Relaxed structures from a DFT study of an O vacancy in amorphous In-Ga-Zn oxide (In:Ga:Zn = 3:1:1)

They can include metastable forms and reference structures, such as a clean host or a free molecule. Learned potentials proposed many of the starting structures, and made any amorphous part.

A periodic cell (Ga14In42O97Zn14, charge +2), relaxed in HSE06:
167
Lattice="13.0419 0 0 0 13.0419 0 0 0 13.0419" pbc="T T T"
In 4.926 0.904 0.005
O 2.992 4.175 0.096
O 13.031 12.11 0.14
O 1.678 6.997 0.216
In 7.921 12.559 0.17
In 6.896 9.63 0.34
O 9.847 12.099 0.629
In 4.964 4.484 0.778
O 4.984 6.57 0.805
O 9.06 9.427 0.76
O 11.228 1.423 0.926
O 7.522 4.34 0.88
In 12.91 6.055 0.93
In 3.337 8.166 0.937
O 11.278 4.543 0.991
O 6.291 11.549 1.006
O 1.294 2.244 1.112
O 3.543 12.945 1.083
O 5.519 2.464 1.262
Ga 9.424 4.833 1.342
In 1.329 10.986 1.379
In 12.43 2.904 1.743
O 8.062 1.017 1.804
In 6.89 6.876 1.859
Ga 7.472 2.8 1.997
Zn 2.278 3.847 1.977
O 9.048 6.514 2.075
O 3.212 10.142 2.07
Zn 2.195 0.89 2.175
In 9.863 10.666 2.198
In 4.701 11.649 2.285
O 0.567 4.581 2.443
O 6.626 8.859 2.362
O 9.276 3.382 2.555
O 12.816 10.329 2.63
In 10.026 1.197 2.705
O 3.986 4.283 2.707
O 12.769 7.103 2.757
O 3.175 7.447 2.844
O 1.377 12.416 2.868
O 10.817 12.327 3.316
In 4.732 2.282 3.357
O 8.216 11.386 3.397
O 5.41 0.203 3.538
O 10.317 9.16 3.55
Zn 7.354 0.173 3.584
O 11.628 2.332 3.604
O 6.242 5.909 3.564
Zn 9.611 7.39 3.627
O 2.809 1.871 3.743
O 6.667 2.789 3.679
In 12.326 8.81 3.814
Ga 0.072 5.685 3.857
In 3.494 9.181 3.92
In 4.148 5.981 3.986
In 12.778 12.032 3.959
In 7.07 9.825 4.176
O 5.056 10.574 4.155
Zn 10.34 3.782 4.398
O 8.945 0.823 4.635
O 11.515 5.335 4.669
In 6.731 4.419 4.963
O 1.516 5.786 5.026
O 1.979 9.7 5.245
In 9.756 11.927 5.229
Zn 4.955 12.226 5.258
Zn 12.391 1.999 5.402
O 8.691 4.042 5.416
O 3.747 7.571 5.382
O 4.724 4.538 5.455
O 9.521 7.337 5.539
O 0.365 0.278 5.64
O 12.768 7.969 5.609
In 2.346 1.302 5.734
O 6.73 8.447 5.67
O 11.745 11.267 5.722
O 0.992 2.887 5.836
O 3.148 12.461 5.84
O 8.43 10.527 5.959
In 1.755 7.72 6.062
Zn 8.687 5.773 6.305
O 10.887 2.679 6.356
Ga 1.18 4.579 6.384
In 11.374 6.681 6.368
O 6.296 12.819 6.445
In 8.955 1.857 6.52
Zn 5.029 8.506 6.469
Ga 2.636 10.873 6.542
O 4.15 2.062 6.627
Zn 8.473 8.706 6.57
O 6.997 2.429 7.04
Ga 12.842 12.09 6.954
Ga 4.219 3.887 7.069
O 6.973 5.548 7.128
O 4.215 10.207 7.204
O 12.791 5.302 7.344
Zn 7.65 11.738 7.282
O 9.361 12.893 7.289
Ga 5.633 1.203 7.364
O 2.562 4.495 7.565
O 10.081 5.543 7.611
O 1.16 11.043 7.639
In 11.181 3.808 8.128
O 1.721 7.39 8.074
O 4.704 7.711 8.257
O 8.372 8.086 8.404
In 7.314 3.934 8.471
O 11.456 7.814 8.533
O 12.232 12.994 8.457
O 2.05 1.249 8.614
O 9.288 2.854 8.637
O 5.162 4.034 8.635
In 6.589 6.968 8.66
O 12.884 2.949 8.936
Zn 1.823 3.285 8.857
O 6.901 10.93 8.894
In 13.016 6.502 9.049
O 5.281 0.748 9.125
In 4.981 9.915 9.134
Ga 0.289 1.22 9.245
Ga 3.095 7.537 9.307
O 9.994 10.51 9.268
In 10.308 12.532 9.251
In 9.716 6.623 9.39
Zn 1.333 10.293 9.425
Ga 11.176 9.218 9.742
In 3.351 0.183 9.897
O 11.356 5.305 9.942
O 7.852 5.647 9.851
O 3.009 9.325 9.877
In 8.174 9.603 10.074
O 8.639 0.31 10.174
O 6.306 8.471 10.232
Ga 8.743 2.112 10.291
In 6.577 12.477 10.339
O 7.073 2.971 10.385
O 12.794 9.661 10.45
In 4.766 3.366 10.529
O 2.61 3.851 10.506
O 1.794 11.866 10.549
O 1.119 6.985 10.611
O 4.563 11.546 10.558
O 3.807 6.616 10.741
O 9.831 8.285 10.796
O 0.648 1.252 11.095
O 11.496 12.696 11.132
Ga 0.325 12.464 11.421
O 3.771 1.656 11.467
O 9.572 3.127 11.568
In 7.801 4.53 11.742
In 2.229 5.593 11.729
Zn 3.452 10.254 11.653
O 7.557 10.895 11.671
In 11.227 4.408 11.817
O 5.667 4.792 11.814
In 5.511 7.2 11.817
O 6.654 0.635 12.05
In 0.464 8.423 12.016
In 1.75 2.688 12.126
O 0.277 4.446 12.306
O 9.498 5.625 12.504
O 4.734 9.072 12.675
O 7.354 7.547 12.841
O 1.883 9.738 12.809
O 11.839 7.509 12.882
In 9.673 7.709 12.894
Ga 11.319 12.921 12.994

A periodic cell (Ga14In42O97Zn14), relaxed in r2SCAN:
167
Lattice="13.0419 0 0 0 13.0419 0 0 0 13.0419" pbc="T T T"
In 4.789 0.657 0.043
In 7.949 12.59 0.085
O 3.041 4.228 0.163
O 1.602 6.901 0.293
In 6.847 9.661 0.357
O 9.967 12.228 0.39
O 9.04 9.501 0.724
O 11.398 1.489 0.79
In 5.043 4.445 0.808
O 7.498 4.433 0.934
O 5.01 6.561 0.85
In 3.333 8.092 0.908
O 11.301 4.597 1.035
O 6.202 11.655 0.958
In 12.805 6.188 1.09
O 5.62 2.415 1.16
O 1.433 2.286 1.29
Ga 9.437 4.865 1.349
In 1.57 11.051 1.273
In 12.538 2.99 1.712
O 3.821 0.407 1.85
O 8.109 0.992 1.763
In 6.964 6.864 1.936
Ga 7.436 2.781 1.965
Zn 2.307 3.962 2.04
In 9.977 10.775 2.032
O 9.178 6.59 2.062
O 3.353 10.25 2.136
O 6.604 8.877 2.378
Zn 2 0.829 2.51
In 10.112 1.228 2.526
O 9.279 3.354 2.488
O 0.601 4.742 2.508
In 4.856 11.691 2.51
O 4.042 4.193 2.756
O 3.139 7.418 2.847
O 0.302 10.545 2.86
O 12.352 7.206 2.951
In 4.681 2.023 3.223
O 10.969 12.381 3.178
O 8.324 11.388 3.33
Zn 10.277 7.46 3.427
O 10.534 9.389 3.489
In 0.014 12.568 3.465
Zn 7.488 0.208 3.606
O 11.673 2.344 3.553
O 6.615 2.706 3.646
O 6.272 5.853 3.605
O 5.612 0.111 3.852
In 3.54 9.148 3.917
O 2.795 1.786 4.007
Ga 0.034 5.82 3.951
In 4.171 5.931 4
In 7.187 9.79 4.184
In 12.457 9.393 4.306
O 5.134 10.499 4.311
Zn 10.37 3.737 4.379
O 9.087 0.814 4.572
O 11.584 5.211 4.804
In 6.673 4.272 5.017
O 1.538 5.76 5.077
In 9.858 11.854 5.081
O 1.97 9.63 5.221
O 8.706 4.013 5.34
Zn 12.37 1.938 5.388
O 9.647 7.36 5.398
O 3.811 7.553 5.389
O 0.325 0.198 5.549
Zn 5.002 12.113 5.49
O 4.689 4.592 5.577
O 12.83 7.896 5.665
O 6.793 8.389 5.69
O 11.752 11.021 5.654
O 8.483 10.491 5.91
O 3.138 12.415 5.902
In 2.311 1.28 6.014
O 0.909 2.833 5.969
Zn 8.725 5.8 6.123
In 1.829 7.666 6.118
O 10.901 2.651 6.354
Ga 1.16 4.537 6.426
In 11.374 6.644 6.422
In 8.976 1.834 6.466
Zn 5.092 8.502 6.473
Zn 8.564 8.639 6.521
Ga 2.608 10.803 6.543
O 6.288 12.787 6.687
O 4.126 2.095 6.8
Ga 12.817 11.974 6.832
O 7 2.497 6.938
O 7.056 5.56 7.072
Ga 4.164 3.938 7.188
O 4.225 10.182 7.179
O 9.373 12.855 7.193
Zn 7.737 11.674 7.284
Ga 5.665 1.281 7.412
O 12.779 5.229 7.429
O 10.023 5.468 7.591
O 1.084 10.865 7.554
O 2.47 4.431 7.693
O 1.724 7.394 8.137
In 11.211 3.729 8.172
O 4.666 7.716 8.281
O 12.196 12.901 8.287
In 7.383 3.963 8.447
O 8.391 8.081 8.372
O 11.434 7.782 8.509
O 1.873 1.224 8.589
O 9.284 2.792 8.626
In 6.584 6.954 8.616
O 5.221 4.15 8.676
O 6.91 10.888 8.877
Zn 1.627 3.164 8.972
In 13.013 6.487 9.085
In 4.959 9.888 9.146
In 10.296 12.564 9.144
O 5.285 0.973 9.207
O 12.729 2.743 9.227
O 9.993 10.519 9.301
In 9.707 6.587 9.374
Ga 3.063 7.572 9.409
Zn 1.283 10.288 9.414
Ga 0.055 0.92 9.593
Ga 11.159 9.195 9.733
In 3.328 0.248 9.767
O 7.845 5.648 9.856
O 11.354 5.287 9.969
O 2.984 9.371 9.959
O 8.557 0.269 10.098
In 8.169 9.589 10.08
O 1.595 12.046 10.15
O 6.321 8.425 10.241
Ga 8.764 2.062 10.295
In 6.541 12.498 10.288
O 7.108 2.963 10.366
O 12.797 9.552 10.419
O 4.555 11.596 10.418
In 4.841 3.253 10.516
O 2.638 3.815 10.516
O 1.118 6.952 10.653
O 11.465 0.279 10.791
O 3.774 6.661 10.842
O 9.82 8.26 10.795
O 0.832 1.194 11.361
O 3.778 1.612 11.505
O 9.556 3.077 11.6
O 7.511 10.888 11.675
In 11.274 4.307 11.83
In 7.812 4.515 11.753
O 5.686 4.788 11.805
In 2.201 5.545 11.764
In 5.552 7.151 11.84
Zn 3.54 10.402 11.798
Ga 1.249 12.512 11.872
O 6.56 0.612 12.035
In 0.442 8.394 12.041
In 1.881 2.698 12.244
O 0.292 4.319 12.367
O 9.521 5.587 12.494
Ga 11.459 0.044 12.647
O 4.777 9.08 12.692
O 2.819 12.088 12.779
O 7.384 7.542 12.891
O 11.785 7.573 12.934
In 9.627 7.702 12.914
O 1.93 9.528 12.897
O 12.973 11.974 13.026

A periodic cell (Ga14In42O97Zn14), relaxed in HSE06:
167
Lattice="13.0419 0 0 0 13.0419 0 0 0 13.0419" pbc="T T T"
In 4.811 0.796 0.022
O 3.05 4.219 0.128
In 7.947 12.561 0.11
O 1.603 6.874 0.298
In 6.883 9.637 0.375
O 9.95 12.212 0.421
O 9.076 9.484 0.731
O 11.385 1.459 0.822
In 5.031 4.48 0.807
O 7.534 4.419 0.913
O 5.027 6.57 0.851
In 3.323 8.079 0.904
O 11.304 4.572 1.005
O 6.294 11.582 1.026
O 5.631 2.472 1.148
In 12.798 6.168 1.079
O 1.408 2.307 1.253
Ga 9.447 4.863 1.338
In 1.531 11.01 1.275
In 12.516 2.97 1.719
O 3.856 0.438 1.787
O 8.115 1.004 1.77
In 6.989 6.864 1.937
Ga 7.464 2.796 1.965
Zn 2.299 3.97 2.007
O 9.181 6.574 2.065
In 9.968 10.764 2.058
O 3.328 10.282 2.152
Zn 2.014 0.847 2.445
O 6.668 8.856 2.393
In 10.108 1.212 2.549
O 9.294 3.362 2.497
O 0.585 4.718 2.494
In 4.843 11.701 2.457
O 4.028 4.222 2.74
O 3.181 7.442 2.842
O 12.33 7.146 2.926
O 0.322 10.56 2.918
In 4.7 2.035 3.191
O 10.969 12.375 3.204
Zn 10.3 7.454 3.419
O 8.342 11.377 3.361
In 0.014 12.595 3.442
O 10.566 9.382 3.486
Zn 7.491 0.19 3.597
O 11.665 2.333 3.558
O 6.609 2.728 3.625
O 6.278 5.849 3.589
O 5.603 0.116 3.794
Ga 0.019 5.789 3.934
In 3.525 9.169 3.916
O 2.823 1.791 3.95
In 4.196 5.946 3.99
In 7.173 9.799 4.19
O 5.13 10.506 4.269
Zn 10.351 3.734 4.383
In 12.437 9.457 4.371
O 9.079 0.808 4.593
O 11.591 5.188 4.82
In 6.68 4.283 4.994
O 1.505 5.763 5.078
In 9.848 11.865 5.107
O 1.988 9.621 5.251
Zn 12.364 1.949 5.402
O 8.685 4.014 5.351
O 9.655 7.347 5.406
O 3.796 7.549 5.375
Zn 4.994 12.129 5.435
O 0.32 0.198 5.538
O 4.71 4.589 5.565
O 12.824 7.914 5.66
O 6.783 8.416 5.695
O 11.727 11.038 5.708
In 2.327 1.278 5.923
O 0.931 2.824 5.94
O 8.487 10.496 5.916
O 3.134 12.414 5.88
In 1.82 7.657 6.11
Zn 8.73 5.79 6.152
O 10.886 2.643 6.374
Ga 1.152 4.529 6.418
In 11.386 6.639 6.407
In 8.97 1.822 6.491
Zn 5.072 8.498 6.472
Zn 8.566 8.639 6.511
Ga 2.616 10.811 6.555
O 6.296 12.784 6.623
O 4.122 2.066 6.777
Ga 12.822 12.001 6.851
O 7.003 2.469 6.97
O 7.057 5.561 7.103
Ga 4.164 3.906 7.157
O 4.22 10.181 7.202
O 9.367 12.861 7.221
Zn 7.72 11.675 7.283
Ga 5.662 1.247 7.402
O 12.786 5.228 7.432
O 10.051 5.483 7.592
O 1.094 10.895 7.56
O 2.476 4.399 7.662
O 1.746 7.364 8.126
In 11.197 3.735 8.177
O 4.697 7.714 8.287
O 12.192 12.905 8.314
O 8.4 8.088 8.376
In 7.355 3.954 8.454
O 11.443 7.788 8.514
O 9.268 2.817 8.632
In 6.611 6.969 8.625
O 1.863 1.216 8.665
O 5.199 4.105 8.662
O 6.907 10.886 8.89
Zn 1.628 3.156 8.956
In 13.013 6.496 9.074
O 5.286 0.869 9.171
O 12.716 2.752 9.215
In 4.959 9.896 9.159
In 10.292 12.566 9.169
O 9.996 10.527 9.333
In 9.713 6.592 9.366
Ga 3.089 7.57 9.39
Zn 1.288 10.291 9.421
Ga 0.055 0.941 9.603
Ga 11.159 9.195 9.739
In 3.338 0.237 9.788
O 7.856 5.65 9.85
O 2.994 9.357 9.949
O 11.351 5.3 9.962
O 8.548 0.287 10.101
In 8.171 9.594 10.085
O 6.327 8.428 10.246
O 1.637 12.023 10.19
Ga 8.743 2.079 10.294
In 6.544 12.481 10.304
O 7.086 2.978 10.381
O 12.797 9.543 10.424
In 4.791 3.354 10.535
O 2.615 3.843 10.509
O 4.562 11.578 10.451
O 1.098 6.946 10.65
O 11.451 0.269 10.815
O 3.774 6.66 10.84
O 9.819 8.257 10.789
O 0.819 1.185 11.377
O 3.788 1.657 11.475
O 9.555 3.101 11.581
In 7.819 4.528 11.744
O 7.525 10.872 11.684
In 11.265 4.327 11.811
O 5.695 4.821 11.812
In 2.19 5.559 11.757
In 5.545 7.181 11.848
Zn 3.533 10.414 11.823
Ga 1.221 12.501 11.888
In 0.433 8.377 12.033
O 6.563 0.569 12.062
In 1.836 2.723 12.216
O 0.281 4.332 12.329
O 9.525 5.601 12.488
Ga 11.436 0.024 12.665
O 4.767 9.076 12.719
O 2.756 12.056 12.818
O 7.385 7.547 12.893
O 11.793 7.558 12.929
In 9.64 7.703 12.901
O 1.907 9.485 12.924
O 12.943 11.953 13.033

A periodic cell (Ga14In42O97Zn14), relaxed in r2SCAN:
167
Lattice="13.0419 0 0 0 13.0419 0 0 0 13.0419" pbc="T T T"
In 4.796 0.652 0.059
In 7.947 12.579 0.11
O 3.037 4.222 0.173
O 1.708 6.889 0.18
In 6.837 9.642 0.353
O 9.949 12.175 0.445
O 9.017 9.471 0.679
In 5.046 4.422 0.801
O 5.016 6.541 0.836
O 11.386 1.407 0.853
O 7.534 4.391 0.909
In 12.938 6.005 0.897
In 3.35 8.096 0.912
O 11.31 4.514 0.962
O 6.198 11.636 0.973
O 5.645 2.409 1.177
In 1.634 11.093 1.221
O 1.408 2.271 1.286
Ga 9.462 4.817 1.315
In 12.502 2.922 1.746
O 8.125 0.965 1.795
O 3.854 0.418 1.865
In 6.958 6.837 1.911
Ga 7.47 2.764 1.973
O 9.155 6.525 2.044
Zn 2.304 3.943 2.063
O 3.371 10.208 2.12
In 9.877 10.694 2.086
O 6.6 8.85 2.381
O 9.305 3.332 2.492
O 0.572 4.64 2.511
In 4.845 11.696 2.524
Zn 2.054 0.952 2.582
In 10.141 1.135 2.585
O 12.81 7.192 2.638
O 4.05 4.182 2.75
O 1.14 12.375 2.704
O 3.16 7.41 2.844
In 4.713 2.03 3.233
O 10.576 9.132 3.295
O 10.9 12.238 3.262
O 8.267 11.353 3.367
Zn 7.471 0.208 3.612
O 11.65 2.337 3.592
O 6.272 5.845 3.601
Zn 10.051 7.295 3.563
In 12.67 9.046 3.554
O 6.645 2.707 3.657
O 5.603 0.115 3.885
Ga 0.057 5.869 3.879
In 3.581 9.135 3.92
In 4.165 5.917 4.001
O 2.829 1.871 4.067
In 12.813 11.761 4.073
In 7.141 9.768 4.206
Zn 10.361 3.791 4.32
O 5.125 10.521 4.322
O 11.37 5.51 4.479
O 9.061 0.837 4.591
In 6.675 4.279 5.023
O 1.554 5.714 5.013
O 2.055 9.691 5.237
In 9.764 11.922 5.202
O 12.839 7.804 5.332
Zn 12.385 1.895 5.37
O 8.712 4.032 5.353
O 3.786 7.532 5.389
O 9.542 7.419 5.477
Zn 5.005 12.122 5.52
O 0.379 0.19 5.592
O 4.689 4.591 5.584
O 6.742 8.39 5.711
O 11.65 11.25 5.859
In 2.318 1.306 6.045
O 0.883 2.829 6.042
In 1.772 7.7 6.024
O 8.405 10.529 5.96
O 3.17 12.465 6.005
Zn 8.704 5.809 6.166
O 10.93 2.713 6.316
Ga 1.184 4.552 6.398
In 11.366 6.765 6.353
In 8.985 1.912 6.468
Zn 5.036 8.499 6.493
Zn 8.482 8.695 6.586
Ga 2.626 10.835 6.587
O 6.245 12.824 6.747
O 4.096 2.144 6.873
O 6.985 2.532 6.941
Ga 12.832 12.095 6.998
O 7.034 5.58 7.09
Ga 4.164 3.993 7.216
O 4.248 10.21 7.209
O 9.316 12.93 7.244
O 12.764 5.299 7.311
Zn 7.695 11.731 7.342
Ga 5.645 1.331 7.445
O 10.063 5.527 7.555
O 1.086 10.914 7.588
O 2.46 4.496 7.704
In 11.23 3.787 8.13
O 1.698 7.484 8.054
O 4.652 7.728 8.284
O 12.16 0.013 8.372
O 11.444 7.841 8.435
O 8.366 8.098 8.408
In 7.378 3.986 8.455
O 1.829 1.26 8.648
O 9.303 2.837 8.606
In 6.555 6.957 8.645
O 5.224 4.19 8.7
O 6.914 10.903 8.916
Zn 1.635 3.199 8.964
In 13.022 6.536 9.012
In 4.967 9.89 9.165
In 10.272 12.593 9.184
O 5.268 1.046 9.255
O 12.714 2.859 9.297
In 9.71 6.618 9.349
O 9.999 10.547 9.313
Ga 3.022 7.582 9.381
Zn 1.3 10.286 9.425
Ga 0.002 1.04 9.679
Ga 11.168 9.215 9.713
In 3.31 0.264 9.78
O 11.38 5.355 9.924
O 7.858 5.662 9.855
O 2.987 9.371 9.976
O 8.537 0.297 10.11
In 8.175 9.601 10.108
O 1.616 12.04 10.16
Ga 8.792 2.084 10.276
O 6.32 8.444 10.252
In 6.533 12.516 10.313
O 7.133 2.969 10.358
O 12.814 9.524 10.399
O 4.556 11.617 10.411
In 4.879 3.193 10.505
O 2.675 3.781 10.509
O 1.211 6.956 10.546
O 3.842 6.643 10.754
O 9.845 8.273 10.781
O 11.415 0.321 10.852
O 0.804 1.213 11.411
O 3.773 1.603 11.536
O 9.587 3.098 11.57
In 7.819 4.524 11.747
In 2.305 5.536 11.684
O 7.503 10.9 11.688
In 11.29 4.334 11.763
O 5.684 4.753 11.804
In 5.557 7.142 11.833
Zn 3.545 10.412 11.787
Ga 1.23 12.511 11.862
In 0.48 8.354 12.002
O 6.568 0.621 12.06
In 1.906 2.701 12.259
O 0.327 4.408 12.313
O 9.537 5.59 12.468
O 4.775 9.075 12.678
O 2.834 12.108 12.749
Ga 11.44 13.025 12.694
O 11.835 7.46 12.842
O 7.387 7.515 12.873
In 9.671 7.682 12.909
O 1.913 9.531 12.907
O 12.956 11.907 12.976

A periodic cell (Ga14In42O97Zn14), relaxed in HSE06:
167
Lattice="13.0419 0 0 0 13.0419 0 0 0 13.0419" pbc="T T T"
In 4.797 0.754 0.03
O 3.033 4.217 0.149
In 7.944 12.56 0.119
O 1.699 6.888 0.199
In 6.871 9.626 0.363
O 9.938 12.175 0.45
O 9.049 9.463 0.687
In 5.027 4.447 0.795
O 5.022 6.547 0.83
O 11.374 1.406 0.865
O 7.552 4.381 0.892
In 12.927 6.028 0.923
In 3.337 8.106 0.911
O 11.303 4.532 0.972
O 6.286 11.572 1.029
O 5.641 2.449 1.157
In 1.625 11.091 1.21
O 1.381 2.281 1.258
Ga 9.456 4.83 1.327
In 12.482 2.928 1.74
O 3.883 0.422 1.808
O 8.134 0.977 1.79
In 6.946 6.841 1.904
Ga 7.488 2.773 1.963
Zn 2.301 3.935 2.04
O 9.12 6.522 2.069
O 3.357 10.223 2.124
In 9.873 10.711 2.09
O 6.663 8.838 2.394
Zn 2.061 0.936 2.502
O 9.306 3.344 2.5
O 0.568 4.635 2.492
In 4.847 11.692 2.473
In 10.141 1.134 2.594
O 4.041 4.203 2.737
O 12.821 7.183 2.689
O 1.138 12.366 2.69
O 3.213 7.43 2.837
In 4.725 2.03 3.193
O 10.572 9.171 3.307
O 10.898 12.247 3.261
O 8.284 11.349 3.388
Zn 7.48 0.196 3.6
O 11.647 2.327 3.584
O 6.634 2.716 3.629
O 6.275 5.843 3.589
Zn 9.904 7.41 3.56
In 12.65 9.028 3.62
O 5.6 0.115 3.824
Ga 0.067 5.821 3.881
In 3.569 9.148 3.919
O 2.846 1.855 3.992
In 4.186 5.925 3.998
In 12.807 11.756 4.058
In 7.129 9.788 4.208
Zn 10.358 3.774 4.342
O 5.119 10.524 4.283
O 9.059 0.828 4.608
O 11.454 5.41 4.573
In 6.684 4.277 4.986
O 1.542 5.718 5.034
In 9.766 11.924 5.209
O 2.071 9.668 5.256
Zn 12.382 1.902 5.375
O 8.694 4.025 5.36
O 3.779 7.526 5.379
O 12.833 7.836 5.406
O 9.549 7.386 5.481
Zn 4.997 12.142 5.465
O 0.383 0.186 5.582
O 4.72 4.585 5.572
O 6.742 8.419 5.709
In 2.333 1.296 5.946
O 11.648 11.28 5.854
O 0.913 2.821 5.985
In 1.776 7.688 6.04
O 8.423 10.529 5.96
O 3.165 12.454 5.971
Zn 8.706 5.783 6.202
O 10.917 2.686 6.344
In 11.382 6.718 6.336
Ga 1.175 4.537 6.402
In 8.98 1.889 6.493
Zn 5.029 8.488 6.49
Zn 8.489 8.691 6.577
Ga 2.632 10.835 6.586
O 6.259 12.817 6.682
O 4.1 2.104 6.827
O 6.994 2.503 6.97
Ga 12.838 12.103 6.995
O 7.037 5.579 7.129
Ga 4.168 3.946 7.179
O 4.239 10.199 7.222
O 12.778 5.277 7.348
Zn 7.687 11.727 7.332
O 9.315 12.928 7.269
Ga 5.647 1.296 7.431
O 10.088 5.529 7.563
O 1.097 10.929 7.586
O 2.474 4.449 7.675
In 11.218 3.78 8.142
O 1.725 7.435 8.063
O 4.686 7.724 8.293
O 8.381 8.104 8.411
O 12.167 13.027 8.395
In 7.351 3.973 8.465
O 11.448 7.834 8.457
O 9.287 2.855 8.618
O 1.829 1.254 8.709
O 5.203 4.13 8.682
In 6.588 6.973 8.658
O 6.915 10.905 8.92
Zn 1.641 3.192 8.958
In 13.018 6.538 9.018
O 5.273 0.963 9.221
In 4.971 9.899 9.166
In 10.271 12.594 9.206
O 12.71 2.852 9.27
In 9.719 6.62 9.345
O 10.003 10.553 9.342
Ga 3.054 7.582 9.369
Zn 1.3 10.29 9.427
Ga 0.012 1.047 9.669
Ga 11.168 9.214 9.719
In 3.324 0.256 9.79
O 11.371 5.361 9.938
O 7.87 5.663 9.856
O 2.998 9.363 9.963
O 8.535 0.315 10.12
In 8.178 9.61 10.108
O 1.654 12.024 10.181
Ga 8.775 2.103 10.283
O 6.326 8.45 10.254
In 6.538 12.506 10.316
O 7.111 2.983 10.375
O 12.811 9.525 10.407
O 4.568 11.603 10.423
In 4.838 3.273 10.522
O 2.645 3.821 10.516
O 1.172 6.955 10.569
O 3.829 6.651 10.769
O 9.84 8.272 10.778
O 11.407 0.322 10.862
O 0.799 1.213 11.411
O 3.777 1.648 11.502
O 9.579 3.132 11.561
In 7.82 4.54 11.745
In 2.28 5.56 11.694
O 7.518 10.887 11.691
In 11.27 4.37 11.778
O 5.687 4.78 11.809
In 5.544 7.175 11.838
Zn 3.543 10.422 11.789
Ga 1.216 12.513 11.859
In 0.466 8.356 12.005
O 6.558 0.576 12.078
In 1.858 2.732 12.235
O 0.3 4.417 12.322
O 9.531 5.614 12.487
O 4.766 9.077 12.698
Ga 11.429 13.027 12.699
O 2.805 12.103 12.752
O 7.378 7.529 12.874
O 11.837 7.479 12.873
In 9.676 7.697 12.891
O 1.889 9.517 12.927
O 12.944 11.913 12.973
